Relaxed structures: C2/c Bi2Se3O10(100) on R-3m Bi2Se3(0001)

1 cell of Bi2Se3O10(100) on 4 of Bi2Se3(0001), with [010] along [10-10]; the film is strained by +3.3% and −3.1% in the plane and −0.4% along its normal. The learned potential PET-MAD placed the film on the substrate, for up to three pairs of terminations. DFT then relaxed up to 6 Å on each side of the interface, with the rest of the substrate held and the rest of the film rigid, and the same atoms of each slab alone.

The interface (36 Bi, 60 O and 54 Se atoms), relaxed in r2SCAN+rVV10:
150
Lattice="0 7.1838 0 -8.2951 0 0 0 0 64.8" pbc="T T F"
Se -8.287 0.007 6.811
Se -4.139 0.007 6.811
Se -6.213 3.599 6.811
Se -2.066 3.599 6.811
Bi -6.215 1.204 8.349
Bi -2.067 1.204 8.349
Bi -8.289 4.795 8.349
Bi -4.141 4.795 8.349
Se -8.29 2.398 10.286
Se -4.143 2.398 10.286
Se -6.216 5.99 10.286
Se -2.069 5.99 10.286
Bi -4.148 0 12.205
Bi 0 0 12.205
Bi -6.221 3.592 12.205
Bi -2.074 3.592 12.205
Se -6.221 1.197 13.764
Se -2.074 1.197 13.764
Se -4.148 4.789 13.764
Se 0 4.789 13.764
Se -4.148 2.395 16.51
Se 0 2.395 16.51
Se -6.221 5.986 16.51
Se -2.074 5.986 16.51
Bi -4.148 0 18.069
Bi 0 0 18.069
Bi -6.221 3.592 18.069
Bi -2.074 3.592 18.069
Se -6.221 1.197 20.004
Se -2.074 1.197 20.004
Se -4.148 4.789 20.004
Se 0 4.789 20.004
Bi -4.148 2.395 21.94
Bi 0 2.395 21.94
Bi -6.221 5.986 21.94
Bi -2.074 5.986 21.94
Se -4.148 0 23.499
Se 0 0 23.499
Se -6.221 3.592 23.499
Se -2.074 3.592 23.499
Se -6.221 1.197 26.245
Se -2.074 1.197 26.245
Se -4.148 4.789 26.245
Se 0 4.789 26.245
Bi -4.148 2.395 27.804
Bi 0 2.395 27.804
Bi -6.221 5.986 27.804
Bi -2.074 5.986 27.804
Se -8.287 0.011 29.722
Se -6.22 3.594 29.749
Se -2.077 3.599 29.738
Se -4.174 7.178 29.734
Bi -2.091 1.201 31.648
Bi -6.232 1.189 31.665
Bi -4.158 4.792 31.697
Bi -0.013 4.798 31.671
Se -4.131 2.384 33.211
Se -0.055 2.417 33.171
Se -6.223 5.981 33.243
Se -2.076 5.995 33.247
O -6.294 3.153 35.572
O -7.636 0.731 35.793
Se -6.403 1.676 36.219
O -4.941 0.86 36.307
O -2.778 6.982 37.481
Se -5.505 5.143 37.573
Se -1.234 6.359 37.657
O -6.542 1.942 37.93
O -7.122 4.797 38.009
O -4.484 4.003 38.34
Bi -4.327 1.099 38.533
Bi -0.085 3.035 38.62
O -0.472 0.306 38.71
O -1.466 5.073 38.844
O -5.305 6.35 38.836
O -2.231 2.709 40.086
Bi -3.476 4.644 40.333
O -3.047 0.199 40.36
O -6.356 1.067 40.432
O -7.385 3.503 40.447
Bi -7.79 6.564 40.573
O -4.769 2.864 40.902
Se -2.353 1.415 41.311
O -0.683 1.054 41.371
Se -6.343 2.483 41.393
O -5.482 5.386 41.756
O -1.347 5.547 41.788
O -2.797 3.704 42.892
O -6.999 7.097 42.89
Se -5.597 6.279 43.141
Se -1.454 4.628 43.158
O -4.247 0.01 43.406
O -0.048 3.814 43.411
O -5.701 5.362 44.514
O -1.571 5.519 44.544
Se -0.456 1.312 44.91
Se -4.596 2.452 44.935
O -2.119 0.954 44.979
O -6.272 2.735 45.042
Bi -7.541 4.445 45.794
Bi -3.393 6.476 45.808
O -7.981 0.143 45.899
O -3.797 3.628 45.899
O -4.596 1.176 46.146
O -0.496 2.586 46.114
O -1.406 4.738 47.418
O -5.604 6.138 47.385
O -6.391 3.688 47.635
O -2.217 7.177 47.633
Bi -6.799 0.84 47.719
Bi -2.649 2.879 47.739
O -3.919 4.591 48.491
Se -5.596 4.864 48.599
Se -1.448 6.013 48.625
O -8.082 6.375 48.562
O -0.327 1.794 48.992
O -4.487 1.955 49.024
O -5.937 0.112 50.129
O -1.844 3.506 50.127
Se -4.593 1.036 50.394
Se -0.442 2.687 50.378
O -3.188 0.222 50.648
O -7.387 3.602 50.643
O -0.546 1.77 51.751
O -4.711 1.927 51.781
Se -3.81 4.851 52.129
Se -7.822 5.935 52.219
O -1.207 6.282 52.219
O -5.404 4.479 52.538
Bi -2.408 0.789 52.977
O -2.82 3.792 53.097
O -3.799 6.233 53.148
Bi -6.692 2.708 53.154
O -7.109 7.137 53.164
O -7.919 4.626 53.421
O -4.82 0.999 54.688
O -0.407 2.312 54.685
O -1.399 7.07 54.848
Bi -1.775 4.354 54.881
Bi -5.807 6.256 55.034
O -5.649 3.356 55.106
O -3.027 2.579 55.529
O -3.595 5.396 55.686
Se -0.625 1.035 55.874
Se -4.651 2.235 55.928
O -7.371 0.414 56.036
O -5.203 6.516 57.252
Se -3.794 5.61 57.399
O -2.528 6.438 57.932
O -4.064 4.15 58.026

The strained slab of C2/c Bi2Se3O10(100) alone (12 Bi, 60 O and 18 Se atoms), relaxed in r2SCAN+rVV10:
90
Lattice="0 7.1838 0 -8.2951 0 0 0 0 35.84" pbc="T T F"
O -6.003 3.304 6.697
O -7.676 1.1 6.789
Se -6.348 1.848 7.301
O -4.992 0.868 7.447
O -2.755 7.099 8.624
Se -5.472 5.217 8.716
Se -1.215 6.467 8.808
O -6.532 2.071 9.022
O -7.099 4.879 9.119
O -4.462 4.078 9.502
Bi -4.34 1.176 9.661
Bi -0.062 3.12 9.758
O -0.434 0.412 9.851
O -1.444 5.186 9.993
O -5.28 6.418 9.995
O -2.219 2.811 11.236
O -3.036 0.304 11.496
Bi -3.465 4.739 11.482
O -6.349 1.171 11.555
O -7.358 3.608 11.581
Bi -7.778 6.661 11.729
O -4.756 2.96 12.068
O -0.669 1.154 12.512
Se -2.343 1.515 12.452
Se -6.335 2.578 12.535
O -5.462 5.487 12.913
O -1.328 5.648 12.944
O -6.98 0.015 14.047
O -2.777 3.805 14.049
Se -1.434 4.729 14.314
Se -5.578 6.38 14.298
O -4.228 0.111 14.563
O -0.028 3.915 14.568
O -5.682 5.463 15.671
O -1.552 5.62 15.701
O -2.1 1.055 16.136
Se -0.437 1.413 16.067
Se -4.577 2.553 16.091
O -6.253 2.836 16.199
Bi -7.522 4.546 16.951
Bi -3.373 6.578 16.965
O -7.962 0.244 17.056
O -3.778 3.729 17.055
O -4.577 1.278 17.302
O -0.477 2.687 17.27
O -5.585 6.239 18.541
O -1.386 4.839 18.575
O -2.198 0.095 18.789
O -6.372 3.789 18.792
Bi -6.78 0.941 18.876
Bi -2.63 2.98 18.895
O -3.9 4.692 19.648
O -8.063 6.476 19.719
Se -5.576 4.965 19.755
Se -1.429 6.114 19.781
O -0.307 1.895 20.149
O -4.468 2.056 20.181
O -5.917 0.213 21.286
O -1.824 3.607 21.283
Se -0.423 2.788 21.535
Se -4.574 1.137 21.551
O -3.168 0.323 21.804
O -7.368 3.703 21.799
O -0.526 1.871 22.907
O -4.691 2.028 22.938
Se -3.791 4.952 23.286
Se -7.803 6.036 23.376
O -1.188 6.383 23.376
O -5.385 4.58 23.694
Bi -2.389 0.89 24.133
O -7.09 0.054 24.321
Bi -6.673 2.809 24.311
O -2.8 3.893 24.254
O -3.78 6.335 24.305
O -7.899 4.727 24.578
O -4.801 1.1 25.845
O -0.388 2.413 25.842
Bi -1.756 4.455 26.038
O -1.38 7.171 26.005
Bi -5.788 6.357 26.191
O -5.63 3.457 26.263
O -3.008 2.68 26.686
O -3.575 5.497 26.842
Se -0.606 1.137 27.03
Se -4.632 2.337 27.085
O -7.352 0.515 27.193
O -5.184 6.617 28.409
Se -3.775 5.711 28.555
O -2.509 6.539 29.089
O -4.045 4.252 29.183
